Relaxed point defects in Cd2Te2O7 (P-1)

Each is one defect in a periodic cell, named by the atoms that it adds and removes. Nearby atoms may have rearranged, and its site needn't be the most stable one. Unless it was free, the lattice is the bulk crystal's, which may come from another functional.

Te in place of one O atom (Cd16O55Te17, charge +4), loosely relaxed in r2SCAN:
88
Lattice="-5.5952 8.1458 -0.0022 -1.9343 -0.0917 -9.8323 -9.2963 -8.1498 0.0061" pbc="T T T"
Cd -11.194 -8.191 -9.797
O -11.423 1.251 -9.361
O -14.767 1.167 -9.24
O -3.922 1.214 -9.248
O -7.343 1.154 -9.145
O -12.89 -4.422 -8.728
Cd -11.235 -2.995 -8.713
Cd -7.563 -3.036 -8.694
Cd -5.742 5.033 -8.704
Cd -9.357 5.229 -8.74
O -11.069 3.717 -8.569
O -9.539 -4.476 -8.48
O -7.817 3.681 -8.455
O -9.541 -1.471 -8.308
O -13.175 -1.652 -8.191
O -5.629 -1.585 -8.182
O -7.492 6.629 -8.21
Te -11.154 2.053 -7.695
Te -9.446 -6.122 -7.6
Te -3.807 2.193 -7.635
O -11.254 -6.653 -7.543
O -9.367 1.441 -7.539
Te -7.479 2.096 -7.517
O -5.651 2.692 -7.542
O -13.089 2.528 -7.252
O -11.653 0.3 -6.811
O -14.574 0.314 -6.711
O -7.991 -2.398 -6.567
O -7.029 0.369 -6.613
O -4.185 0.44 -6.646
Te -9.52 -1.252 -6.469
Te -13.12 -0.991 -6.47
Te -5.555 -0.871 -6.471
O -5.937 5.635 -6.402
O -11.054 -2.389 -6.347
O -9.117 5.754 -6.333
Te -7.484 6.763 -6.342
O -3.601 3.034 -5.981
O -11.073 2.786 -5.903
O -9.478 -5.405 -5.805
O -7.638 2.756 -5.755
Te -7.473 -5.523 -5.212
Cd -5.592 3.972 -5.006
Cd -9.264 4.074 -4.866
Cd -11.234 -4.073 -4.823
Cd -7.301 -2.859 -4.632
O -7.423 5.208 -3.97
O -9.413 -2.968 -3.937
O -13.125 -3.336 -3.77
O -5.416 -3.245 -3.698
O -5.797 2.183 -3.619
Te -11.087 0.604 -3.498
Te -4.034 0.987 -3.5
Te -7.55 1.24 -3.53
Te -9.9 -7.311 -3.403
O -11.131 -5.88 -3.406
O -12.441 -0.743 -3.382
O -9.061 2.381 -3.392
O -5.151 -0.573 -3.232
O -2.169 -0.337 -3.063
O -9.605 -0.479 -3
O -5.548 6.546 -2.58
O -7.392 -1.873 -2.526
Te -13.027 -2.301 -2.219
Te -9.315 -2.326 -2.185
Te -7.359 5.901 -2.236
Te -5.485 -2.241 -2.118
O -11.168 -2.773 -1.949
O -3.628 -2.532 -1.909
O -11.339 1.44 -1.856
O -9.276 -6.773 -1.741
O -7.397 1.448 -1.67
O -3.867 1.507 -1.736
O -9.015 -3.952 -1.309
O -7.164 4.307 -1.278
Cd -9.248 3.069 -1.16
Cd -11.195 -5.118 -1.116
Cd -7.37 -5.319 -1.038
O -5.684 -3.817 -1.025
Cd -5.599 2.814 -0.968
O -4.015 4.371 -1.044
O -12.992 -1.185 -0.713
O -9.285 -1.357 -0.585
O -1.763 -1.253 -0.621
O -5.564 -1.21 -0.569
Cd -11.136 -0.106 -0.108
Cd -3.662 -0.032 -0.083
Cd -7.428 0.057 -0.043

Te in place of one O atom (Cd16O55Te17, charge +6), loosely relaxed in r2SCAN:
88
Lattice="-5.5952 8.1458 -0.0022 -1.9343 -0.0917 -9.8323 -9.2963 -8.1498 0.0061" pbc="T T T"
Cd -9.434 -0.196 -9.777
Cd -9.687 2.759 -9.725
O -3.922 1.159 -9.278
O -14.776 1.228 -9.238
O -7.642 1.218 -9.243
O -11.272 1.249 -8.992
O -12.868 -4.403 -8.777
Cd -11.169 -2.918 -8.733
Cd -5.611 5.117 -8.727
Cd -9.429 5.508 -8.638
O -9.52 -4.422 -8.526
Cd -7.505 -3.165 -8.384
O -8.061 3.686 -8.438
O -11.036 3.807 -8.275
O -7.497 6.677 -8.303
O -13.002 -1.538 -8.192
O -9.277 -1.562 -8.132
O -5.728 -1.473 -8.133
O -5.731 2.656 -7.85
Te -3.822 2.195 -7.694
O -11.261 -6.605 -7.607
Te -9.405 -6.05 -7.547
Te -7.543 2.11 -7.514
O -13.131 2.628 -7.361
Te -11.281 2.147 -7.288
O -9.409 1.581 -7.154
O -14.572 0.3 -6.738
O -7.098 0.398 -6.653
O -4.26 0.533 -6.629
O -5.916 5.721 -6.523
Te -13.126 -0.987 -6.429
Te -5.608 -0.806 -6.396
O -11.751 0.44 -6.388
O -9.108 5.979 -6.356
Te -7.408 6.927 -6.43
O -10.982 -2.384 -6.325
O -7.762 -2.48 -6.234
Te -9.347 -1.385 -6.247
O -3.719 3.103 -6.059
O -9.624 -5.423 -5.772
O -7.472 2.832 -5.756
O -11.163 3.042 -5.621
Cd -9.214 4.124 -5.291
Cd -5.574 4.034 -5.082
Cd -7.701 -4.308 -5.039
Cd -11.316 -4.045 -4.887
O -7.327 5.3 -4.165
O -9.357 -2.974 -4.051
O -13.236 -3.203 -3.765
Te -11.366 0.738 -3.656
Te -9.387 -6.981 -3.584
O -7.747 -5.984 -3.588
Te -7.475 1.381 -3.576
O -11.086 -5.906 -3.495
Te -3.487 1 -3.544
O -5.902 2.365 -3.544
O -9.161 2.684 -3.505
O -12.721 -0.521 -3.28
O -5.192 -0.436 -3.281
O -2.285 -0.447 -3.268
O -9.911 -0.457 -3.229
O -7.471 -1.58 -2.771
O -3.937 -2.816 -2.669
O -6.046 -3.915 -2.404
Te -7.46 5.924 -2.424
Te -9.393 -2.206 -2.345
Te -5.693 -1.961 -2.35
Te -13.075 -2.25 -2.174
O -5.656 6.518 -2.196
O -11.21 -2.768 -2.131
O -11.122 1.701 -1.894
Te -9.911 3.333 -1.897
O -3.68 1.499 -1.768
O -9.404 -6.7 -1.716
O -7.558 1.368 -1.699
O -7.385 4.181 -1.663
Cd -5.419 2.853 -1.362
O -8.995 -3.735 -1.331
Cd -7.61 -5.362 -1.075
Cd -11.111 -5.09 -1.113
O -4.002 4.416 -0.998
O -2.317 -1.463 -0.774
O -9.322 -1.207 -0.735
O -12.871 -1.142 -0.68
O -5.586 -1.615 -0.561
Cd -9.264 -8.075 -0.041
Cd -11.068 0.084 -0.029
Cd -3.824 0.085 0.001

Te in place of one O atom (Cd16O55Te17, charge -2), loosely relaxed in r2SCAN:
88
Lattice="-5.5952 8.1458 -0.0022 -1.9343 -0.0917 -9.8323 -9.2963 -8.1498 0.0061" pbc="T T T"
Cd -13.04 -0.077 -9.726
O -7.47 1.255 -9.224
O -14.944 1.106 -9.09
O -3.852 1.073 -9.146
O -11.277 1.179 -9.112
O -12.811 -4.503 -8.764
Cd -11.137 -2.938 -8.802
Cd -5.648 4.978 -8.684
Cd -9.425 5.232 -8.726
Cd -7.432 -3.223 -8.255
O -10.956 3.686 -8.312
O -7.832 3.72 -8.277
O -9.734 -4.488 -8.161
O -9.318 -1.512 -8.228
O -5.695 -1.53 -8.177
O -7.483 6.377 -8.181
O -12.892 -1.618 -8.143
O -5.638 2.645 -7.652
Te -3.762 2.144 -7.596
Te -7.529 2.063 -7.495
O -13.123 2.534 -7.509
Te -9.405 -6.133 -7.405
Te -11.221 2.058 -7.41
O -11.263 -6.718 -7.308
O -9.378 1.463 -7.305
O -7.082 0.34 -6.762
O -14.478 0.281 -6.616
O -11.66 0.37 -6.541
O -4.289 0.57 -6.481
O -5.512 5.846 -6.53
O -3.814 -2.08 -6.407
Te -9.34 -1.302 -6.356
Te -13.117 -1.089 -6.375
Te -5.527 -0.925 -6.393
O -7.903 -2.544 -6.261
O -10.892 -2.391 -6.291
Te -7.46 6.669 -6.263
O -3.602 3.188 -6.044
O -7.563 2.694 -5.709
O -11.157 2.9 -5.72
O -9.476 -5.523 -5.604
Cd -5.549 4.006 -5.157
Cd -9.449 4.175 -4.953
O -7.461 5.235 -5.039
Cd -7.489 -4.267 -4.868
Cd -11.183 -4.002 -4.828
O -5.79 -2.901 -4.183
O -9.231 -3.132 -3.912
O -13.149 -3.285 -3.742
O -5.156 -0.232 -3.663
Te -7.519 1.508 -3.66
Te -9.485 -6.924 -3.575
Te -3.643 1.128 -3.588
O -2.303 -0.157 -3.484
Te -11.266 0.676 -3.476
O -6.038 2.676 -3.461
O -7.814 -5.97 -3.442
O -10.938 -5.669 -3.37
O -9.057 2.578 -3.413
O -12.611 -0.67 -3.286
O -9.821 -0.594 -3.35
O -3.763 -2.417 -2.658
O -7.496 -1.468 -2.657
Te -5.583 -1.842 -2.638
Te -9.264 -2.218 -2.296
Te -7.413 5.81 -2.266
O -11.123 -2.77 -2.095
Te -12.986 -2.303 -2.144
O -5.452 6.499 -2.13
O -3.73 1.568 -1.768
O -11.243 1.23 -1.728
O -7.456 1.412 -1.721
O -9.51 -6.874 -1.643
O -8.965 -3.736 -1.194
Cd -7.735 -5.664 -1.099
Cd -11.16 -5.152 -1.093
O -5.481 -0.823 -1.069
Cd -5.626 2.828 -1.122
Cd -9.059 2.789 -1.011
O -7.335 4.322 -1.029
O -3.933 4.302 -1.015
Te -5.734 -3.933 -0.931
O -2.016 -1.268 -0.717
O -9.302 -1.185 -0.716
O -12.786 -1.307 -0.537
Cd -7.378 -0.009 -0.058
Cd -3.736 0.048 -0.056
Cd -5.588 7.941 -0.004

Te in place of one O atom (Cd16O55Te17, charge -4), loosely relaxed in r2SCAN:
88
Lattice="-5.5952 8.1458 -0.0022 -1.9343 -0.0917 -9.8323 -9.2963 -8.1498 0.0061" pbc="T T T"
Cd -13.127 -0.185 -9.794
Cd -9.325 -0.218 -9.682
O -3.824 1.17 -9.253
O -11.333 1.118 -9.122
O -7.468 1.116 -9.145
O -14.892 1.218 -9.11
Cd -9.384 5.274 -8.768
O -12.884 -4.459 -8.666
Cd -5.667 5.012 -8.719
Cd -11.23 -2.931 -8.607
O -7.859 3.642 -8.587
O -10.886 3.641 -8.507
Cd -7.557 -3.173 -8.303
O -5.625 -1.527 -8.168
O -7.659 6.671 -8.21
O -12.989 -1.578 -8.067
O -9.36 -1.696 -7.983
O -9.722 -4.415 -7.933
O -5.679 2.591 -7.748
Te -3.791 2.113 -7.609
Te -11.214 2.087 -7.486
Te -7.538 2.114 -7.533
O -13.097 2.597 -7.468
Te -9.406 -6.152 -7.387
O -11.268 -6.684 -7.339
O -9.378 1.454 -7.35
O -14.527 0.262 -6.69
O -7.052 0.425 -6.584
O -4.257 0.484 -6.647
O -11.661 0.431 -6.514
O -6.073 5.464 -6.549
Te -5.687 -0.931 -6.389
O -7.38 -2.211 -6.331
Te -12.978 -1.004 -6.264
O -9.109 5.65 -6.348
Te -7.513 6.676 -6.338
O -11.25 -2.105 -6.161
Te -9.329 -1.467 -6.033
O -3.7 3.086 -6.017
O -11.075 3.008 -5.857
O -7.598 2.886 -5.833
O -9.484 -5.601 -5.576
Cd -7.361 -4.15 -5.027
Cd -5.611 3.963 -4.983
Cd -11.277 -4.068 -4.937
O -9.293 -3.006 -4.93
Cd -9.32 4.09 -4.779
O -5.622 -2.968 -4.088
O -12.786 0.005 -4.071
O -7.358 5.287 -4.115
O -13.149 -3.572 -3.774
Te -9.36 -6.815 -3.687
O -4.968 -0.283 -3.606
Te -11.204 0.912 -3.608
Te -3.523 1.108 -3.553
O -10.045 -0.554 -3.459
O -11.001 -5.761 -3.44
O -8.051 -5.474 -3.404
Te -7.477 1.291 -3.444
O -5.93 2.378 -3.436
O -2.23 -0.29 -3.303
O -8.905 2.525 -3.266
O -7.316 -1.256 -2.832
Te -5.551 -1.803 -2.591
O -3.705 -2.416 -2.405
Te -7.428 6.028 -2.371
O -5.614 6.51 -2.443
Te -12.944 -2.33 -2.249
Te -9.229 -2.468 -2.133
O -11.049 -3.097 -2.044
O -11.578 1.057 -1.791
O -3.697 1.553 -1.751
O -9.478 -6.857 -1.73
O -7.399 1.345 -1.534
O -7.227 4.415 -1.373
Cd -7.734 -5.67 -1.115
Cd -11.141 -5.183 -1.062
Cd -5.59 2.83 -1.088
O -3.984 4.319 -1.073
Te -5.701 -3.981 -0.963
O -5.47 -0.884 -0.943
Cd -8.91 2.907 -0.936
O -8.986 -3.858 -0.82
O -9.28 -1.273 -0.659
O -1.97 -1.234 -0.687
O -12.964 -1.385 -0.377
Cd -5.534 8.002 -0.128
Cd -3.688 0.047 -0.034

Te in place of one O atom (Cd16O55Te17, charge +3, atomic moments summing to 0.7 μB), loosely relaxed in r2SCAN:
88
Lattice="-5.5952 8.1458 -0.0022 -1.9343 -0.0917 -9.8323 -9.2963 -8.1498 0.0061" pbc="T T T"
Cd -11.207 -8.196 -9.783
O -14.832 1.168 -9.317
O -11.368 1.233 -9.332
O -7.352 1.171 -9.158
O -3.915 1.201 -9.229
O -12.905 -4.421 -8.725
Cd -7.555 -3.118 -8.673
Cd -11.246 -2.974 -8.733
O -11.048 3.736 -8.652
Cd -5.733 5.026 -8.694
Cd -9.355 5.226 -8.741
O -9.597 -4.46 -8.499
O -7.792 3.697 -8.426
O -9.515 -1.495 -8.294
O -13.143 -1.646 -8.18
O -5.624 -1.586 -8.158
O -7.498 6.621 -8.21
Te -9.389 -6.113 -7.661
Te -11.193 2.116 -7.673
Te -3.79 2.188 -7.624
O -11.226 -6.625 -7.529
O -9.37 1.469 -7.535
Te -7.493 2.09 -7.513
O -13.105 2.536 -7.528
O -5.646 2.654 -7.535
O -14.566 0.302 -6.789
O -11.63 0.314 -6.795
O -7.038 0.347 -6.636
O -4.175 0.44 -6.62
O -7.978 -2.442 -6.536
Te -9.483 -1.265 -6.455
Te -13.074 -0.954 -6.463
Te -5.549 -0.876 -6.447
O -5.961 5.606 -6.403
O -11.054 -2.364 -6.331
O -9.121 5.773 -6.322
Te -7.476 6.763 -6.342
O -3.6 3.051 -5.978
O -11.06 2.882 -5.948
O -9.482 -5.426 -5.819
O -7.61 2.735 -5.734
Te -7.682 -5.717 -4.957
Cd -5.593 3.967 -4.996
Cd -9.286 4.036 -4.913
Cd -11.243 -4.057 -4.826
Cd -7.288 -3.073 -4.644
O -9.422 -2.948 -3.965
O -7.441 5.207 -3.961
O -13.13 -3.29 -3.783
O -5.378 -3.195 -3.722
O -5.79 2.209 -3.586
Te -11.064 0.644 -3.479
Te -3.977 0.964 -3.477
Te -7.519 1.252 -3.538
Te -9.878 -7.3 -3.395
O -11.131 -5.884 -3.429
O -9.067 2.362 -3.396
O -12.439 -0.695 -3.341
O -5.139 -0.553 -3.19
O -9.593 -0.472 -3.056
O -2.217 -0.337 -3.064
O -7.393 -1.889 -2.568
O -5.558 6.558 -2.553
Te -13.024 -2.283 -2.213
Te -9.307 -2.307 -2.212
Te -7.38 5.905 -2.23
Te -5.497 -2.241 -2.116
O -11.164 -2.76 -1.979
O -3.641 -2.561 -1.874
O -11.292 1.456 -1.826
O -9.321 -6.765 -1.711
O -7.399 1.443 -1.671
O -3.828 1.513 -1.716
O -9.031 -3.926 -1.311
O -7.141 4.324 -1.266
Cd -7.399 -5.318 -1.097
Cd -11.199 -5.113 -1.106
O -5.718 -3.827 -1.053
Cd -9.245 3.052 -1.142
O -4.001 4.368 -1.057
Cd -5.594 2.811 -0.991
O -12.979 -1.198 -0.686
O -9.286 -1.327 -0.618
O -5.584 -1.226 -0.556
O -1.786 -1.238 -0.62
Cd -11.129 -0.07 -0.071
Cd -3.684 -0.036 -0.055
Cd -7.43 0.083 0.001

Te in place of one O atom (Cd16O55Te17, charge +1, atomic moments summing to 0.7 μB), loosely relaxed in r2SCAN:
88
Lattice="-5.5952 8.1458 -0.0022 -1.9343 -0.0917 -9.8323 -9.2963 -8.1498 0.0061" pbc="T T T"
Cd -11.209 -8.191 -9.784
Cd -9.373 -0.016 -9.808
O -14.83 1.179 -9.291
O -11.342 1.213 -9.293
O -7.358 1.184 -9.181
O -3.946 1.206 -9.239
O -11.034 3.745 -8.783
O -12.917 -4.405 -8.735
Cd -7.572 -3.168 -8.681
Cd -11.25 -2.956 -8.713
Cd -5.718 5.029 -8.693
Cd -9.354 5.228 -8.747
O -9.613 -4.433 -8.57
O -7.781 3.713 -8.444
O -9.51 -1.478 -8.255
O -7.48 6.63 -8.213
O -13.115 -1.601 -8.144
O -5.613 -1.591 -8.134
Te -11.2 2.194 -7.679
O -13.095 2.605 -7.663
O -11.235 -6.611 -7.599
Te -9.37 -6.045 -7.645
Te -3.784 2.193 -7.638
O -5.647 2.648 -7.562
O -9.365 1.488 -7.538
Te -7.502 2.1 -7.532
O -14.556 0.339 -6.785
O -7.033 0.349 -6.661
O -11.621 0.396 -6.738
O -4.169 0.446 -6.628
O -7.949 -2.446 -6.522
Te -9.454 -1.266 -6.413
Te -13.055 -0.874 -6.437
Te -5.545 -0.865 -6.434
O -5.968 5.6 -6.4
O -11.046 -2.323 -6.299
O -9.11 5.814 -6.32
Te -7.457 6.782 -6.343
O -10.997 3.109 -6.079
O -3.61 3.063 -5.997
O -9.554 -5.329 -5.9
O -7.595 2.749 -5.765
Cd -5.593 3.957 -4.98
Cd -9.268 4.039 -4.933
Cd -11.23 -4.077 -4.838
Cd -7.271 -3.221 -4.689
Te -7.692 -5.835 -4.585
O -9.4 -2.98 -3.977
O -7.436 5.179 -3.958
O -13.126 -3.269 -3.8
O -5.362 -3.141 -3.773
Te -11.048 0.652 -3.489
Te -7.485 1.273 -3.528
O -5.84 2.268 -3.546
Te -9.736 -7.203 -3.447
O -11.158 -5.929 -3.433
Te -3.874 0.819 -3.425
O -9.033 2.388 -3.399
O -12.464 -0.669 -3.304
O -5.232 -0.539 -3.105
O -2.429 -0.483 -3.086
O -9.589 -0.526 -3.04
O -7.399 -1.941 -2.572
O -5.572 6.502 -2.486
Te -13.032 -2.286 -2.212
Te -9.309 -2.316 -2.223
Te -7.423 5.905 -2.234
Te -5.524 -2.272 -2.119
O -11.171 -2.769 -2.013
O -3.673 -2.643 -1.85
O -11.205 1.433 -1.804
O -9.322 -6.738 -1.67
O -7.415 1.41 -1.651
O -3.809 1.48 -1.694
O -9.055 -3.939 -1.319
O -7.143 4.324 -1.273
Cd -9.259 3.024 -1.159
Cd -7.414 -5.362 -1.137
Cd -11.194 -5.123 -1.123
O -5.771 -3.865 -1.096
Cd -5.594 2.802 -1.055
O -3.985 4.348 -1.064
O -12.964 -1.226 -0.66
O -9.286 -1.358 -0.603
O -1.816 -1.245 -0.613
O -5.603 -1.29 -0.524
Cd -11.123 -0.052 -0.058
Cd -3.71 -0.063 -0.041

Te in place of one O atom (Cd16O55Te17, charge +5, atomic moments summing to 0.8 μB), loosely relaxed in r2SCAN:
88
Lattice="-5.5952 8.1458 -0.0022 -1.9343 -0.0917 -9.8323 -9.2963 -8.1498 0.0061" pbc="T T T"
Cd -9.654 2.713 -9.718
O -3.972 1.121 -9.251
O -14.787 1.219 -9.238
O -7.657 1.214 -9.23
O -11.255 1.235 -8.981
O -12.876 -4.426 -8.807
Cd -11.192 -2.918 -8.752
Cd -5.622 5.117 -8.728
O -9.53 -4.423 -8.573
Cd -9.435 5.489 -8.636
Cd -7.513 -3.149 -8.466
O -8.055 3.688 -8.42
O -11.043 3.807 -8.315
O -7.515 6.662 -8.268
O -9.282 -1.558 -8.187
O -13.022 -1.546 -8.166
O -5.729 -1.472 -8.148
O -5.737 2.669 -7.829
Te -3.834 2.186 -7.7
O -11.272 -6.612 -7.64
Te -9.417 -6.04 -7.567
Te -7.546 2.106 -7.505
O -13.139 2.632 -7.396
Te -11.288 2.158 -7.302
O -9.414 1.611 -7.118
O -14.582 0.314 -6.726
O -7.107 0.389 -6.652
O -4.277 0.538 -6.586
O -5.913 5.716 -6.52
Te -13.138 -0.962 -6.414
Te -5.616 -0.815 -6.409
O -11.761 0.455 -6.387
Te -7.419 6.9 -6.392
O -7.772 -2.495 -6.291
O -10.969 -2.391 -6.346
Te -9.343 -1.385 -6.298
O -9.123 5.954 -6.33
O -3.701 3.122 -6.086
O -9.642 -5.381 -5.823
O -7.464 2.826 -5.746
O -11.185 3.078 -5.646
Cd -9.209 4.104 -5.234
Cd -7.725 -4.32 -5.066
Cd -5.555 4.033 -5.09
Cd -11.299 -4.037 -4.87
O -7.296 5.307 -4.177
O -9.312 -2.955 -4.05
O -13.23 -3.192 -3.773
O -7.785 -5.948 -3.56
Te -11.361 0.75 -3.629
Te -7.436 1.371 -3.579
O -5.878 2.39 -3.556
Te -9.407 -6.963 -3.519
O -11.005 -5.836 -3.452
Te -3.565 0.978 -3.533
O -9.149 2.64 -3.484
O -12.726 -0.503 -3.266
O -9.92 -0.462 -3.288
O -2.368 -0.48 -3.269
O -5.203 -0.239 -3.235
O -3.838 -2.92 -2.603
O -7.561 -1.43 -2.593
Te -5.713 -1.989 -2.532
Te -7.461 5.895 -2.416
Te -9.399 -2.177 -2.348
O -6.002 -4.053 -2.219
O -11.218 -2.745 -2.165
Te -13.082 -2.233 -2.181
O -5.655 6.538 -2.24
O -11.082 1.609 -1.856
O -3.649 1.529 -1.757
Te -9.882 3.279 -1.839
O -7.505 1.381 -1.704
O -9.391 -6.708 -1.649
O -7.26 4.189 -1.62
Cd -5.391 2.858 -1.361
O -8.999 -3.701 -1.327
Cd -7.611 -5.345 -1.066
Cd -11.114 -5.082 -1.137
O -3.985 4.428 -1.003
O -2.264 -1.457 -0.762
O -5.547 -1.603 -0.728
O -9.406 -1.192 -0.721
O -12.895 -1.147 -0.667
Cd -7.454 -0.196 -0.09
Cd -3.86 0.036 -0.065
Cd -9.297 -8.099 -0.008
Cd -11.087 0.084 0.004

O in place of one Cd atom (Cd15O57Te16, charge +2), loosely relaxed in r2SCAN:
88
Lattice="-5.5952 8.1458 -0.0022 -1.9343 -0.0917 -9.8323 -9.2963 -8.1498 0.0061" pbc="T T T"
Cd -11.177 -8.175 -9.805
Cd -9.367 -0.072 -9.823
O -14.899 1.121 -9.176
O -11.365 1.119 -9.172
O -7.417 1.181 -9.2
O -3.848 1.173 -9.213
Cd -9.391 5.213 -8.824
O -12.913 -4.432 -8.699
Cd -7.627 -3.212 -8.726
O -11.091 3.683 -8.722
Cd -5.737 5.012 -8.711
Cd -11.263 -2.949 -8.625
O -7.792 3.697 -8.481
O -9.678 -4.398 -8.174
O -9.424 -1.553 -8.237
O -5.622 -1.604 -8.153
O -7.521 6.607 -8.246
O -13.06 -1.56 -8.129
Te -9.387 -6.111 -7.567
Te -11.231 2.142 -7.592
Te -3.781 2.153 -7.586
O -5.651 2.583 -7.623
O -9.389 1.502 -7.461
Te -7.528 2.093 -7.54
O -13.134 2.57 -7.487
O -11.237 -6.672 -7.392
O -7.087 0.303 -6.693
O -14.491 0.34 -6.575
O -4.226 0.427 -6.588
O -11.644 0.413 -6.54
O -5.96 5.544 -6.472
O -7.841 -2.576 -6.443
Te -9.302 -1.356 -6.378
Te -12.987 -0.949 -6.38
Te -5.605 -0.917 -6.429
O -9.101 5.701 -6.373
Te -7.474 6.699 -6.36
O -10.958 -2.35 -6.23
O -11.061 3.063 -5.974
O -3.631 3.071 -5.964
O -7.583 2.766 -5.777
O -9.565 -5.499 -5.657
Cd -5.617 3.933 -4.993
Cd -7.295 -4.123 -4.947
Cd -9.313 4.106 -4.862
Cd -11.258 -4.009 -4.756
Te -9.401 -6.785 -4.185
O -7.375 5.216 -4.025
O -7.675 -6.082 -3.862
O -9.157 -3.152 -3.92
O -13.157 -3.239 -3.825
O -5.618 -3.16 -3.831
Te -11.298 0.839 -3.475
Te -7.523 1.355 -3.498
O -5.878 2.331 -3.467
Te -3.806 0.773 -3.44
O -9.012 2.532 -3.374
O -10.698 -5.7 -3.315
O -12.539 -0.628 -3.329
O -9.744 -0.493 -3.287
O -2.326 -0.445 -3.252
O -5.191 -0.522 -3.231
O -5.552 6.564 -2.492
Te -9.303 -2.105 -2.397
O -7.439 -1.672 -2.442
Te -7.414 5.987 -2.304
O -11.118 -2.802 -2.182
Te -13.043 -2.252 -2.242
Te -5.573 -2.274 -2.182
O -3.685 -2.61 -2.083
O -11.17 1.425 -1.753
O -3.747 1.484 -1.713
O -7.534 1.455 -1.605
O -8.348 -5.151 -1.467
O -9.145 -6.194 -1.426
O -7.156 4.437 -1.265
Cd -11.379 -5.137 -1.067
O -9.034 -4.037 -1.107
O -5.801 -3.794 -1.086
Cd -5.659 2.826 -1.07
Cd -9.417 3.022 -1.127
O -3.981 4.365 -1.098
O -12.939 -1.232 -0.664
O -1.833 -1.137 -0.692
O -9.376 -1.443 -0.649
O -5.545 -1.213 -0.623
Cd -11.174 0.01 -0.039
Cd -3.716 -0.026 -0.009

O in place of one Cd atom (Cd15O57Te16, charge -2), loosely relaxed in r2SCAN:
88
Lattice="-5.5952 8.1458 -0.0022 -1.9343 -0.0917 -9.8323 -9.2963 -8.1498 0.0061" pbc="T T T"
Cd -9.389 -0.122 -9.795
Cd -5.631 -0.109 -9.823
O -7.416 1.152 -9.16
O -11.318 1.098 -9.134
O -3.843 1.167 -9.138
O -14.889 1.104 -9.03
Cd -11.218 -2.943 -8.76
Cd -9.36 5.215 -8.806
Cd -7.691 -3.286 -8.727
O -11.017 3.67 -8.725
Cd -5.631 4.98 -8.739
O -12.92 -4.414 -8.493
O -7.753 3.681 -8.521
O -7.481 6.615 -8.287
O -9.363 -1.596 -8.199
O -5.609 -1.596 -8.152
O -9.66 -4.401 -8.12
O -13.021 -1.533 -8.137
Te -11.211 2.144 -7.575
O -5.659 2.541 -7.59
O -13.082 2.568 -7.586
Te -7.52 2.096 -7.52
Te -3.778 2.13 -7.506
Te -9.371 -6.093 -7.431
O -9.372 1.515 -7.428
O -11.248 -6.654 -7.264
O -7.075 0.317 -6.623
O -7.706 -2.58 -6.491
O -14.467 0.29 -6.53
O -11.64 0.443 -6.494
O -4.242 0.381 -6.546
O -5.951 5.519 -6.506
Te -5.644 -0.957 -6.411
Te -12.974 -0.941 -6.375
O -9.048 5.689 -6.392
Te -7.433 6.705 -6.406
O -10.985 -2.388 -6.307
Te -9.279 -1.476 -6.282
O -11.067 3.088 -5.969
O -7.607 2.814 -5.789
O -3.7 2.974 -5.836
O -9.397 -5.451 -5.636
Cd -5.614 3.936 -4.969
Cd -7.436 -4.226 -4.938
Cd -11.195 -4.081 -4.851
Cd -9.342 4.133 -4.839
O -9.182 -2.74 -4.303
O -7.323 5.225 -4.025
O -13.156 -3.19 -3.88
O -5.686 -3.209 -3.846
O -7.617 -6.073 -3.654
Te -9.381 -6.934 -3.585
Te -3.707 0.801 -3.473
O -10.929 -5.773 -3.443
O -5.063 -0.57 -3.385
Te -11.383 0.959 -3.421
Te -7.532 1.36 -3.433
O -5.884 2.337 -3.432
O -12.585 -0.555 -3.264
O -9.759 -0.344 -3.286
O -8.969 2.585 -3.33
O -2.254 -0.451 -3.23
O -7.385 -1.494 -2.605
Te -9.266 -2.026 -2.506
O -11.082 -2.727 -2.387
O -5.523 6.458 -2.356
Te -12.965 -2.296 -2.255
Te -7.405 5.946 -2.292
O -3.685 -2.646 -2.204
Te -5.583 -2.225 -2.248
O -8.679 -3.807 -1.933
O -9.409 -6.87 -1.739
O -3.742 1.438 -1.717
O -11.148 1.501 -1.685
O -7.498 1.453 -1.551
O -7.174 4.373 -1.278
Cd -11.145 -5.312 -1.111
O -5.761 -3.709 -1.078
Cd -5.595 2.816 -1.058
Cd -9.401 3.073 -1.119
O -3.849 4.286 -1.145
O -9.351 -1.306 -0.752
O -9.313 -4.178 -0.73
O -1.901 -1.223 -0.668
O -5.522 -1.101 -0.746
O -12.825 -1.329 -0.645
Cd -14.762 0.079 -0.013
Cd -11.175 0.059 -0.013
